Relaxed structures: Fd-3m MgAl2O4(110) on P-4m2 AlGaAs2(112) [zincblende (110)]

1 cell of MgAl2O4(110) on 1 of AlGaAs2(112), with [1-10] along [1-10]; the film is strained by −0.7% and −0.9% in the plane and +0.5% along its normal. The learned potential PET-MAD placed the film on the substrate, for up to three pairs of terminations. DFT then relaxed up to 6 Å on each side of the interface, with the rest of the substrate held and the rest of the film rigid, and the same atoms of each slab alone.

The strained slab of Fd-3m MgAl2O4(110) alone (28 Al, 14 Mg and 56 O atoms), relaxed in r2SCAN+rVV10:
98
Lattice="5.6511 0 0 0 8.0066 0 0 0 33.6" pbc="T T F"
O 1.554 4.4 6.785
O 0.801 7.741 7.005
Al 0.876 5.944 7.13
Mg 0.808 2.984 7.989
Mg 3.32 4.797 8.05
O 5.005 5.974 8.084
O 4.923 1.812 8.216
Al 5.093 0.033 8.282
O 2.235 1.781 8.323
Al 2.022 0.048 8.423
O 2.066 6.196 8.472
O 3.605 0.016 9.366
Al 3.599 1.979 9.516
O 0.648 7.788 9.628
O 3.547 3.847 9.746
O 0.731 4.047 9.762
Al 0.732 5.91 9.773
Mg 3.55 6.955 11.03
Mg 0.718 0.984 11.135
O 2.311 2.019 11.074
O 4.795 2.038 11.056
Al 2.141 3.895 11.063
Al 4.954 3.909 11.051
O 1.994 5.817 11.131
O 5.093 5.809 11.086
O 3.547 3.807 12.345
O 0.72 4.024 12.348
Al 3.546 1.914 12.503
Al 0.721 5.917 12.502
O 3.546 0.02 12.658
O 0.72 7.81 12.66
O 2.284 1.811 13.935
O 4.81 1.809 13.934
Mg 0.721 2.928 13.935
Mg 3.545 4.902 13.934
O 1.983 6.021 13.936
O 5.108 6.02 13.935
Al 2.134 7.919 13.934
Al 4.958 7.918 13.935
O 3.545 0.021 15.212
O 0.722 7.811 15.21
Al 3.547 1.914 15.367
Al 0.72 5.917 15.367
O 3.546 3.807 15.524
O 0.721 4.023 15.522
Mg 0.719 0.899 16.799
O 2.282 2.017 16.8
O 4.809 2.018 16.8
Al 2.133 3.915 16.8
Al 4.959 3.916 16.799
O 1.985 5.812 16.799
O 5.109 5.814 16.8
Mg 3.547 6.931 16.8
O 3.547 3.807 18.075
O 0.72 4.024 18.077
Al 3.546 1.914 18.232
Al 0.721 5.917 18.232
O 3.546 0.02 18.387
O 0.72 7.81 18.389
O 2.284 1.811 19.664
O 4.81 1.809 19.663
Mg 0.721 2.928 19.665
Mg 3.545 4.902 19.664
O 1.983 6.021 19.665
O 5.108 6.02 19.664
Al 2.134 7.919 19.664
Al 4.958 7.918 19.665
O 3.545 0.021 20.942
O 0.722 7.811 20.939
Al 3.547 1.914 21.097
Al 0.72 5.917 21.097
O 3.546 3.807 21.254
O 0.721 4.023 21.252
Mg 0.717 0.984 22.464
O 2.31 2.018 22.519
O 4.795 2.038 22.538
Al 2.143 3.892 22.532
Al 4.953 3.908 22.546
O 1.998 5.817 22.459
O 5.093 5.807 22.507
Mg 3.553 6.956 22.565
O 3.549 3.844 23.849
O 0.73 4.048 23.832
Al 0.739 5.907 23.81
O 0.639 7.78 23.965
Al 3.601 1.976 24.076
O 3.605 0.015 24.227
O 2.061 6.194 25.122
Al 2.019 0.041 25.164
Al 5.087 0.025 25.314
O 2.233 1.777 25.263
O 4.92 1.808 25.383
Mg 3.317 4.799 25.539
O 4.986 5.977 25.54
Mg 0.808 2.981 25.592
Al 0.869 5.94 26.462
O 0.799 7.742 26.587
O 1.555 4.395 26.802
